Relaxed structures: Fd-3m YRh2(110) on I-42d CuBS2(101)

2 cells of YRh2(110) on 3 of CuBS2(101), with [1-12] along [1-3-1]; the film is strained by −0.3% and −2.7% in the plane and +1.5% along its normal. The learned potential PET-MAD placed the film on the substrate, for up to three pairs of terminations. DFT then relaxed up to 6 Å on each side of the interface, with the rest of the substrate held and the rest of the film rigid, and the same atoms of each slab alone.

The interface (30 B, 30 Cu, 40 Rh, 60 S and 20 Y atoms), relaxed in r2SCAN+rVV10:
180
Lattice="7.4615 5.1469 0 -7.4615 5.1469 0 0 0 48" pbc="T T F"
S -3.763 3.147 6.862
S 1.211 3.147 6.862
S -1.276 8.294 6.862
S -1.509 1.064 7.492
S -3.996 6.211 7.492
S 0.979 6.211 7.492
B -4.706 4.503 7.679
B 0.268 4.503 7.679
B 5.242 4.503 7.679
B -2.511 2.561 8.168
B 2.464 2.561 8.168
B -0.024 7.708 8.168
S -1.321 4.152 8.51
S 3.653 4.152 8.51
S 1.166 9.299 8.51
Cu -0.063 0.728 9.238
Cu -2.55 5.875 9.238
Cu 2.424 5.875 9.238
S 1.515 2.241 9.825
S -0.972 7.388 9.825
S 4.003 7.388 9.825
Cu -4.967 3.855 10.319
Cu 0.007 3.855 10.319
Cu 4.981 3.855 10.319
S -3.734 5.572 11.133
S 1.241 5.572 11.133
S 6.215 5.572 11.133
B -2.49 1.873 11.451
B 2.484 1.873 11.451
B -0.003 7.02 11.451
S -1.506 3.468 11.987
S 3.468 3.468 11.987
S 0.981 8.615 11.987
B -2.487 5.055 12.531
B 2.487 5.055 12.531
B 0 10.202 12.531
S 1.244 1.368 12.845
S -1.244 6.515 12.845
S 3.731 6.515 12.845
Cu 0 3.083 13.62
Cu -2.487 8.229 13.62
Cu 2.487 8.229 13.62
S -3.468 4.67 14.164
S 1.506 4.67 14.164
S 6.481 4.67 14.164
Cu -4.974 6.257 14.709
Cu 0 6.257 14.709
Cu 4.974 6.257 14.709
S -1.244 2.824 15.483
S 3.731 2.824 15.483
S 1.244 7.971 15.483
B -2.487 4.284 15.797
B 2.487 4.284 15.797
B 0 9.431 15.797
S 0.981 0.725 16.342
S -1.507 5.872 16.342
S 3.468 5.872 16.342
B 0 2.312 16.886
B -2.487 7.459 16.886
B 2.487 7.459 16.886
S -3.731 3.772 17.2
S 1.244 3.772 17.2
S -1.244 8.919 17.2
Cu -4.974 5.486 17.975
Cu 0 5.486 17.975
Cu 4.974 5.486 17.975
S -0.981 1.927 18.519
S -3.468 7.074 18.519
S 1.507 7.074 18.519
Cu -2.487 3.514 19.063
Cu 2.487 3.514 19.063
Cu 0 8.661 19.063
S -6.218 5.228 19.838
S -1.244 5.228 19.838
S 3.731 5.228 19.838
B 0 1.541 20.152
B -2.487 6.688 20.152
B 2.487 6.688 20.152
S -3.994 3.128 20.697
S 0.981 3.128 20.697
S -1.506 8.275 20.697
B -4.974 4.716 21.241
B 0 4.716 21.241
B 4.974 4.716 21.241
S -1.244 1.029 21.555
S -3.731 6.176 21.555
S 1.244 6.176 21.555
Cu -2.487 2.743 22.33
Cu 2.487 2.743 22.33
Cu 0 7.89 22.33
S -5.965 4.338 22.883
S -0.996 4.318 22.87
S 3.991 4.347 22.869
Cu 0.006 0.778 23.419
Cu -2.547 5.864 23.46
Cu 2.401 5.869 23.47
S -1.264 7.608 24.129
S 3.666 7.62 24.096
S 1.26 2.478 24.21
B -0.039 3.902 24.505
B 5.023 3.946 24.458
B -4.983 3.968 24.528
S 0.85 5.519 25.081
S 5.99 5.519 25.059
S -3.958 5.459 25.166
B -2.564 1.961 25.449
B 2.571 1.975 25.572
B -0.125 7.176 25.599
S -1.334 3.387 25.887
S 3.861 3.391 25.871
S 1.2 8.588 25.959
Cu 2.588 5.159 26.271
Cu 7.228 5.014 26.965
S 3.918 6.709 27.056
S -1.021 6.86 27.267
S 1.965 1.886 27.398
Cu -0.191 2.442 27.529
Cu -1.899 4.467 27.88
Cu 1.702 7.126 27.944
Cu 5.05 4.906 28.058
Y -3.078 7.198 29.014
Rh -0.492 8.492 29.004
Y -5.36 4.704 29.075
Rh -0.242 5.856 29.235
Y 2.147 4.459 29.281
Rh -0.415 0.782 29.431
Y 4.338 7.284 29.568
Rh -0.484 3.36 29.834
Rh -2.525 4.815 30.379
Rh 1.501 7.279 30.546
Rh 5.182 4.596 30.586
Rh 1.457 1.975 30.709
Y -1.389 7.215 31.842
Rh 3.294 3.38 31.87
Rh -4.147 3.441 31.957
Rh -4.116 5.987 32.047
Rh 3.328 5.952 31.962
Y 0.566 9.763 31.97
Y 0.583 4.702 32.08
Y -1.343 2.084 32.158
Rh 1.491 2.103 33.326
Rh 5.198 4.638 33.272
Rh -2.233 4.678 33.264
Rh 1.458 7.26 33.273
Rh -0.385 0.809 34.641
Rh -0.391 3.382 34.642
Y -5.07 4.671 34.642
Y 2.392 4.671 34.642
Rh -0.385 5.956 34.641
Y -3.17 7.245 34.642
Y 4.292 7.245 34.642
Rh -0.391 8.529 34.642
Rh 1.478 2.097 35.982
Rh -2.253 4.674 35.982
Rh 5.208 4.674 35.982
Rh 1.478 7.244 35.982
Rh -4.113 3.379 37.345
Rh 3.349 3.379 37.345
Rh -4.123 5.951 37.344
Rh 3.339 5.951 37.344
Y -1.346 2.096 37.373
Y 0.568 4.67 37.373
Y -1.346 7.243 37.373
Y 0.568 9.817 37.373
Rh 1.513 2.097 38.638
Rh -2.287 4.669 38.642
Rh 5.175 4.669 38.642
Rh 1.513 7.244 38.638
Rh -0.383 0.805 39.946
Rh -0.393 3.378 39.947
Rh -0.383 5.952 39.946
Rh -0.393 8.525 39.947
Y -5.18 4.668 40.221
Y 2.281 4.668 40.221
Y -3.058 7.242 40.221
Y 4.404 7.242 40.221
Rh 1.671 2.093 41.171
Rh -2.435 4.669 41.175
Rh 5.027 4.669 41.175
Rh 1.671 7.24 41.171

The strained slab of Fd-3m YRh2(110) alone (40 Rh and 20 Y atoms), relaxed in r2SCAN+rVV10:
60
Lattice="7.4615 5.1469 0 -7.4615 5.1469 0 0 0 25.6" pbc="T T F"
Y -3.045 2.102 6.909
Y -5.261 4.675 6.908
Y 2.2 4.675 6.908
Y -3.045 7.248 6.909
Rh -0.421 0.814 6.982
Rh -0.424 3.388 6.983
Rh -0.421 5.961 6.982
Rh -0.424 8.534 6.983
Rh 1.484 2.103 8.103
Rh -2.328 4.677 8.104
Rh 5.133 4.677 8.104
Rh 1.484 7.25 8.103
Rh -4.15 3.386 9.444
Rh 3.311 3.386 9.444
Rh -4.157 5.96 9.445
Rh 3.305 5.96 9.445
Y -1.36 2.101 9.554
Y 0.514 4.675 9.553
Y -1.36 7.248 9.554
Y 0.514 9.822 9.553
Rh 1.44 2.103 10.794
Rh -2.286 4.677 10.795
Rh 5.176 4.677 10.795
Rh 1.44 7.25 10.794
Rh -0.42 0.814 12.155
Rh -0.426 3.387 12.156
Y -5.105 4.676 12.156
Y 2.357 4.676 12.156
Rh -0.42 5.961 12.155
Y -3.205 7.25 12.156
Y 4.257 7.25 12.156
Rh -0.426 8.534 12.156
Rh 1.443 2.102 13.496
Rh -2.288 4.679 13.496
Rh 5.173 4.679 13.496
Rh 1.443 7.249 13.496
Y -1.381 2.102 14.886
Rh -4.148 3.384 14.858
Rh 3.313 3.384 14.858
Y 0.533 4.675 14.887
Rh -4.158 5.956 14.858
Rh 3.304 5.956 14.858
Y -1.381 7.248 14.886
Y 0.533 9.822 14.887
Rh 1.478 2.103 16.152
Rh -2.322 4.674 16.156
Rh 5.139 4.674 16.156
Rh 1.478 7.249 16.152
Rh -0.418 0.81 17.46
Rh -0.428 3.383 17.461
Rh -0.418 5.957 17.46
Rh -0.428 8.53 17.461
Y -5.215 4.673 17.734
Y 2.246 4.673 17.734
Y -3.093 7.247 17.735
Y 4.368 7.247 17.735
Rh 1.636 2.098 18.685
Rh -2.47 4.674 18.689
Rh 4.991 4.674 18.689
Rh 1.636 7.245 18.685

The interface (30 B, 30 Cu, 40 Rh, 60 S and 20 Y atoms), relaxed in r2SCAN+rVV10:
180
Lattice="7.4615 5.1469 0 -7.4615 5.1469 0 0 0 48" pbc="T T F"
S -3.763 3.147 7.149
S 1.211 3.147 7.149
S -1.276 8.294 7.149
S -1.509 1.064 7.778
S -3.996 6.211 7.778
S 0.979 6.211 7.778
B -4.706 4.503 7.966
B 0.268 4.503 7.966
B 5.242 4.503 7.966
B -2.511 2.561 8.454
B 2.464 2.561 8.454
B -0.024 7.708 8.454
S -1.321 4.152 8.796
S 3.653 4.152 8.796
S 1.166 9.299 8.796
Cu -0.063 0.728 9.524
Cu -2.55 5.875 9.524
Cu 2.424 5.875 9.524
S 1.515 2.241 10.112
S -0.972 7.388 10.112
S 4.003 7.388 10.112
Cu -4.967 3.855 10.605
Cu 0.007 3.855 10.605
Cu 4.981 3.855 10.605
S -3.734 5.572 11.419
S 1.241 5.572 11.419
S 6.215 5.572 11.419
B -2.49 1.873 11.737
B 2.484 1.873 11.737
B -0.003 7.02 11.737
S -1.506 3.468 12.273
S 3.468 3.468 12.273
S 0.981 8.615 12.273
B -2.487 5.055 12.817
B 2.487 5.055 12.817
B 0 10.202 12.817
S 1.244 1.368 13.132
S -1.244 6.515 13.132
S 3.731 6.515 13.132
Cu 0 3.083 13.906
Cu -2.487 8.229 13.906
Cu 2.487 8.229 13.906
S -3.468 4.67 14.45
S 1.506 4.67 14.45
S 6.481 4.67 14.45
Cu -4.974 6.257 14.995
Cu 0 6.257 14.995
Cu 4.974 6.257 14.995
S -1.244 2.824 15.769
S 3.731 2.824 15.769
S 1.244 7.971 15.769
B -2.487 4.284 16.084
B 2.487 4.284 16.084
B 0 9.431 16.084
S 0.981 0.725 16.628
S -1.507 5.872 16.628
S 3.468 5.872 16.628
B 0 2.312 17.172
B -2.487 7.459 17.172
B 2.487 7.459 17.172
S -3.731 3.772 17.487
S 1.244 3.772 17.487
S -1.244 8.919 17.487
Cu -4.974 5.486 18.261
Cu 0 5.486 18.261
Cu 4.974 5.486 18.261
S -0.981 1.927 18.805
S -3.468 7.074 18.805
S 1.507 7.074 18.805
Cu -2.487 3.514 19.35
Cu 2.487 3.514 19.35
Cu 0 8.661 19.35
S -6.218 5.228 20.124
S -1.244 5.228 20.124
S 3.731 5.228 20.124
B 0 1.541 20.439
B -2.487 6.688 20.439
B 2.487 6.688 20.439
S -3.994 3.128 20.983
S 0.981 3.128 20.983
S -1.506 8.275 20.983
B -4.974 4.716 21.527
B 0 4.716 21.527
B 4.974 4.716 21.527
S -1.244 1.029 21.841
S -3.731 6.176 21.841
S 1.244 6.176 21.841
Cu -2.487 2.743 22.616
Cu 2.487 2.743 22.616
Cu 0 7.89 22.616
S -5.986 4.365 23.128
S -0.974 4.313 23.177
S 4.003 4.334 23.181
Cu -2.544 5.857 23.728
Cu 2.427 5.858 23.724
Cu -0.109 0.747 23.795
S 3.662 7.634 24.343
S -1.28 7.576 24.405
S 1.239 2.422 24.494
B -5.038 3.935 24.754
B 0.01 3.896 24.807
B 4.983 3.916 24.815
S 1.006 5.436 25.403
S -4.009 5.472 25.398
S 5.901 5.495 25.525
B -2.657 1.938 25.77
B -0.029 7.089 25.785
B 2.481 1.948 25.904
S 1.029 8.714 26.044
S -1.26 3.311 26.218
S 3.747 3.378 26.201
Cu -2.436 5.083 27.073
S 3.451 6.89 27.153
Cu 2.091 4.659 27.331
S -0.847 6.704 27.435
S 1.806 1.705 27.722
Cu -4.915 3.903 27.687
Cu 6.128 5.451 27.94
Cu -2.415 8.264 28.074
Cu -2.585 2.987 28.328
Rh 0.121 3.055 28.733
Rh 0.175 8.365 28.938
Rh 3.763 5.691 29.038
Rh -3.889 5.825 29.047
Y 0.63 5.671 29.642
Y 2.827 3.213 30.093
Y -6.561 5.685 30.085
Rh -1.873 4.428 30.176
Rh 5.672 4.407 30.256
Y 2.856 8.194 30.349
Rh -1.749 1.817 30.395
Rh -1.865 6.996 30.363
Rh 0.13 3.161 31.531
Rh 0.09 8.27 31.608
Rh -3.637 5.673 31.68
Rh 3.865 5.662 31.68
Y -0.727 5.69 32.819
Rh 1.936 1.83 32.877
Y -2.677 3.142 32.927
Rh 1.959 4.407 32.936
Y 6.669 5.687 32.93
Rh 1.966 6.969 32.907
Y -2.743 8.231 32.891
Rh -5.527 4.409 32.963
Rh 0.09 3.114 34.267
Rh -3.64 5.684 34.268
Rh 3.821 5.684 34.268
Rh 0.09 8.261 34.267
Rh -1.773 1.822 35.611
Y 2.905 3.111 35.612
Rh -1.778 4.395 35.611
Rh 5.683 4.395 35.611
Y -6.457 5.684 35.612
Y 1.004 5.684 35.612
Rh -1.773 6.969 35.611
Y 2.905 8.258 35.612
Rh 0.098 3.11 36.986
Rh -3.647 5.685 36.985
Rh 3.815 5.685 36.985
Rh 0.098 8.257 36.986
Y -2.712 3.111 38.213
Y -0.838 5.685 38.214
Y 6.623 5.685 38.214
Y -2.712 8.258 38.213
Rh 1.958 1.823 38.322
Rh -5.504 4.396 38.32
Rh 1.958 4.396 38.32
Rh 1.958 6.97 38.322
Rh 0.123 3.11 39.682
Rh -3.669 5.68 39.684
Rh 3.792 5.68 39.684
Rh 0.124 8.257 39.682
Rh -1.775 1.825 40.793
Rh -1.769 4.399 40.796
Rh 5.692 4.399 40.796
Rh -1.775 6.972 40.793
Y -4.419 3.111 40.856
Y 3.042 3.111 40.856
Y -6.589 5.684 40.856
Y 0.872 5.684 40.856

The strained slab of Fd-3m YRh2(110) alone (40 Rh and 20 Y atoms), relaxed in r2SCAN+rVV10:
60
Lattice="7.4615 5.1469 0 -7.4615 5.1469 0 0 0 25.6" pbc="T T F"
Rh 0.234 3.095 6.903
Rh -3.817 5.668 6.902
Rh 3.645 5.668 6.903
Rh 0.234 8.241 6.903
Y 2.969 3.094 7.889
Y -6.555 5.667 7.886
Y 0.908 5.668 7.888
Y 2.97 8.241 7.887
Rh -1.79 1.807 8.131
Rh -1.794 4.381 8.132
Rh 5.667 4.381 8.132
Rh -1.79 6.954 8.131
Rh 0.081 3.096 9.475
Rh -3.665 5.67 9.475
Rh 3.796 5.67 9.475
Rh 0.081 8.243 9.475
Y -2.754 3.096 10.703
Y -0.831 5.67 10.703
Y 6.631 5.67 10.703
Y -2.754 8.243 10.704
Rh 1.939 1.81 10.755
Rh -5.523 4.384 10.753
Rh 1.939 4.384 10.753
Rh 1.939 6.957 10.755
Rh 0.073 3.099 12.1
Rh -3.657 5.668 12.101
Rh 3.804 5.668 12.101
Rh 0.073 8.245 12.1
Rh -1.79 1.807 13.443
Y 2.888 3.096 13.444
Rh -1.795 4.38 13.444
Rh 5.666 4.38 13.444
Y -6.474 5.668 13.444
Y 0.987 5.668 13.444
Rh -1.79 6.954 13.443
Y 2.888 8.242 13.444
Rh 0.081 3.095 14.818
Rh -3.664 5.67 14.817
Rh 3.798 5.67 14.817
Rh 0.081 8.242 14.818
Y -2.729 3.096 16.045
Y -0.855 5.67 16.046
Y 6.606 5.669 16.046
Y -2.729 8.243 16.045
Rh 1.941 1.807 16.154
Rh -5.521 4.381 16.152
Rh 1.941 4.381 16.152
Rh 1.941 6.954 16.154
Rh 0.107 3.094 17.515
Rh -3.686 5.665 17.516
Rh 3.775 5.665 17.516
Rh 0.106 8.241 17.515
Rh -1.792 1.81 18.626
Rh -1.786 4.384 18.628
Rh 5.675 4.384 18.628
Rh -1.792 6.957 18.626
Y -4.436 3.096 18.689
Y 3.026 3.096 18.689
Y -6.606 5.669 18.688
Y 0.855 5.669 18.688

The interface (30 B, 30 Cu, 40 Rh, 60 S and 20 Y atoms), relaxed in r2SCAN+rVV10:
180
Lattice="7.4615 5.1469 0 -7.4615 5.1469 0 0 0 48" pbc="T T F"
S -3.763 3.147 6.701
S 1.211 3.147 6.701
S -1.276 8.294 6.701
S -1.509 1.064 7.33
S -3.996 6.211 7.33
S 0.979 6.211 7.33
B -4.706 4.503 7.518
B 0.268 4.503 7.518
B 5.242 4.503 7.518
B -2.511 2.561 8.006
B 2.464 2.561 8.006
B -0.024 7.708 8.006
S -1.321 4.152 8.348
S 3.653 4.152 8.348
S 1.166 9.299 8.348
Cu -0.063 0.728 9.076
Cu -2.55 5.875 9.076
Cu 2.424 5.875 9.076
S 1.515 2.241 9.664
S -0.972 7.388 9.664
S 4.003 7.388 9.664
Cu -4.967 3.855 10.158
Cu 0.007 3.855 10.158
Cu 4.981 3.855 10.158
S -3.734 5.572 10.971
S 1.241 5.572 10.971
S 6.215 5.572 10.971
B -2.49 1.873 11.29
B 2.484 1.873 11.29
B -0.003 7.02 11.29
S -1.506 3.468 11.825
S 3.468 3.468 11.825
S 0.981 8.615 11.825
B -2.487 5.055 12.37
B 2.487 5.055 12.37
B 0 10.202 12.37
S 1.244 1.368 12.684
S -1.244 6.515 12.684
S 3.731 6.515 12.684
Cu 0 3.083 13.459
Cu -2.487 8.229 13.459
Cu 2.487 8.229 13.459
S -3.468 4.67 14.003
S 1.506 4.67 14.003
S 6.481 4.67 14.003
Cu -4.974 6.257 14.547
Cu 0 6.257 14.547
Cu 4.974 6.257 14.547
S -1.244 2.824 15.322
S 3.731 2.824 15.322
S 1.244 7.971 15.322
B -2.487 4.284 15.636
B 2.487 4.284 15.636
B 0 9.431 15.636
S 0.981 0.725 16.18
S -1.507 5.872 16.18
S 3.468 5.872 16.18
B 0 2.312 16.725
B -2.487 7.459 16.725
B 2.487 7.459 16.725
S -3.731 3.772 17.039
S 1.244 3.772 17.039
S -1.244 8.919 17.039
Cu -4.974 5.486 17.814
Cu 0 5.486 17.814
Cu 4.974 5.486 17.814
S -0.981 1.927 18.358
S -3.468 7.074 18.358
S 1.507 7.074 18.358
Cu -2.487 3.514 18.902
Cu 2.487 3.514 18.902
Cu 0 8.661 18.902
S -6.218 5.228 19.677
S -1.244 5.228 19.677
S 3.731 5.228 19.677
B 0 1.541 19.991
B -2.487 6.688 19.991
B 2.487 6.688 19.991
S -3.994 3.128 20.535
S 0.981 3.128 20.535
S -1.506 8.275 20.535
B -4.974 4.716 21.08
B 0 4.716 21.08
B 4.974 4.716 21.08
S -1.244 1.029 21.394
S -3.731 6.176 21.394
S 1.244 6.176 21.394
Cu -2.487 2.743 22.168
Cu 2.487 2.743 22.168
Cu 0 7.89 22.168
S -5.953 4.342 22.72
S 3.986 4.313 22.722
S -0.991 4.354 22.723
Cu -0.017 0.753 23.25
Cu -2.583 5.875 23.334
Cu 2.409 5.853 23.3
S 1.21 2.51 23.928
S 3.675 7.59 23.939
S -1.243 7.567 24.012
B -4.967 3.923 24.341
B 4.975 3.885 24.344
B -0.044 3.933 24.387
S 5.943 5.478 24.846
S -4.042 5.5 25.047
S 0.997 5.456 25.021
B -2.511 1.985 25.292
B 2.362 1.985 25.359
B -0.027 7.081 25.43
S -1.402 3.495 25.69
S 1.239 8.537 25.726
S 3.776 3.299 25.788
Cu 7.353 5.087 26.475
Cu 2.638 4.972 26.691
S 1.095 1.908 26.769
S 4.156 6.686 26.952
S -0.782 6.834 27.192
Cu -3.662 5.433 27.366
Cu 2.597 8.287 27.503
Cu -2.57 8.099 28
Cu -2.339 3.307 28.141
Rh -6.046 5.541 28.406
Rh 1.07 5.888 28.38
Y 5.714 5.752 29.129
Y 0.664 3.115 29.199
Rh 3.164 4.413 29.352
Y 0.368 8.347 29.464
Y -1.512 5.659 29.6
Rh -4.134 4.382 29.657
Rh -4.204 6.983 29.698
Rh 3.108 6.988 29.741
Rh -2.221 3.037 30.776
Rh -2.313 8.333 30.754
Rh 1.348 5.604 30.947
Rh -6.021 5.627 30.968
Rh -0.417 1.793 32.133
Y 4.258 5.649 32.127
Y 2.276 3.112 32.153
Rh -0.504 4.351 32.25
Rh -0.505 6.947 32.166
Y 2.277 8.183 32.215
Rh -0.479 9.528 32.223
Y -3.264 5.661 32.261
Rh -2.359 3.036 33.513
Rh 1.393 5.644 33.534
Rh -2.362 8.232 33.518
Rh -6.069 5.649 33.557
Y 0.46 3.067 34.87
Rh -4.224 4.352 34.87
Rh 3.237 4.352 34.87
Y -1.44 5.641 34.871
Y 6.022 5.641 34.871
Rh -4.219 6.925 34.87
Rh 3.243 6.925 34.87
Y 0.46 8.213 34.87
Rh -6.109 5.639 36.17
Rh 1.353 5.639 36.17
Rh -2.357 3.067 36.252
Rh -2.357 8.214 36.252
Y 2.288 3.065 37.526
Y -3.262 5.638 37.523
Y 4.199 5.638 37.523
Y 2.288 8.212 37.526
Rh -0.485 1.779 37.584
Rh -0.478 4.341 37.585
Rh -0.486 6.926 37.584
Rh -0.478 9.488 37.585
Rh -6.064 5.639 38.794
Rh 1.397 5.639 38.794
Rh -2.29 3.062 38.981
Rh -2.29 8.209 38.981
Rh -4.221 4.347 40.075
Rh 3.24 4.347 40.075
Rh -4.22 6.925 40.078
Rh 3.242 6.925 40.078
Y -1.521 5.636 40.243
Y 5.94 5.636 40.243
Y 0.629 3.062 40.336
Y 0.63 8.209 40.336
Rh -6.359 5.635 41.327
Rh 1.102 5.635 41.327

The strained slab of Fd-3m YRh2(110) alone (40 Rh and 20 Y atoms), relaxed in r2SCAN+rVV10:
60
Lattice="7.4615 5.1469 0 -7.4615 5.1469 0 0 0 26.88" pbc="T T F"
Rh -6.338 5.652 6.96
Rh 1.125 5.654 6.96
Y 0.631 3.08 7.965
Y 0.627 8.228 7.969
Y -1.514 5.653 8.08
Y 5.948 5.655 8.08
Rh -4.235 4.366 8.233
Rh 3.227 4.366 8.233
Rh -4.234 6.941 8.229
Rh 3.226 6.942 8.23
Rh -2.309 3.08 9.381
Rh -2.308 8.227 9.381
Rh -6.084 5.656 9.523
Rh 1.377 5.656 9.523
Rh -0.486 1.799 10.755
Y 2.282 3.081 10.781
Rh -0.485 4.362 10.751
Y -3.262 5.655 10.769
Y 4.199 5.654 10.769
Rh -0.486 6.946 10.756
Y 2.283 8.228 10.781
Rh -0.484 9.509 10.75
Rh -2.356 3.082 12.101
Rh -6.083 5.655 12.12
Rh 1.379 5.655 12.12
Rh -2.356 8.229 12.101
Y 0.455 3.081 13.449
Rh -4.23 4.366 13.448
Rh 3.232 4.366 13.448
Y -1.445 5.655 13.449
Y 6.016 5.655 13.449
Rh -4.224 6.939 13.449
Rh 3.238 6.939 13.449
Y 0.455 8.227 13.449
Rh -6.114 5.653 14.748
Rh 1.348 5.653 14.748
Rh -2.362 3.081 14.83
Rh -2.362 8.228 14.83
Y 2.283 3.079 16.105
Y -3.267 5.652 16.101
Y 4.194 5.652 16.101
Y 2.283 8.226 16.105
Rh -0.491 1.793 16.162
Rh -0.484 4.355 16.163
Rh -0.491 6.94 16.162
Rh -0.484 9.502 16.163
Rh -6.07 5.653 17.373
Rh 1.392 5.653 17.373
Rh -2.296 3.076 17.56
Rh -2.295 8.223 17.56
Rh -4.227 4.361 18.653
Rh 3.235 4.361 18.653
Rh -4.225 6.939 18.657
Rh 3.237 6.939 18.657
Y -1.527 5.65 18.821
Y 5.935 5.65 18.821
Y 0.624 3.076 18.915
Y 0.624 8.223 18.915
Rh -6.365 5.649 19.906
Rh 1.097 5.649 19.906
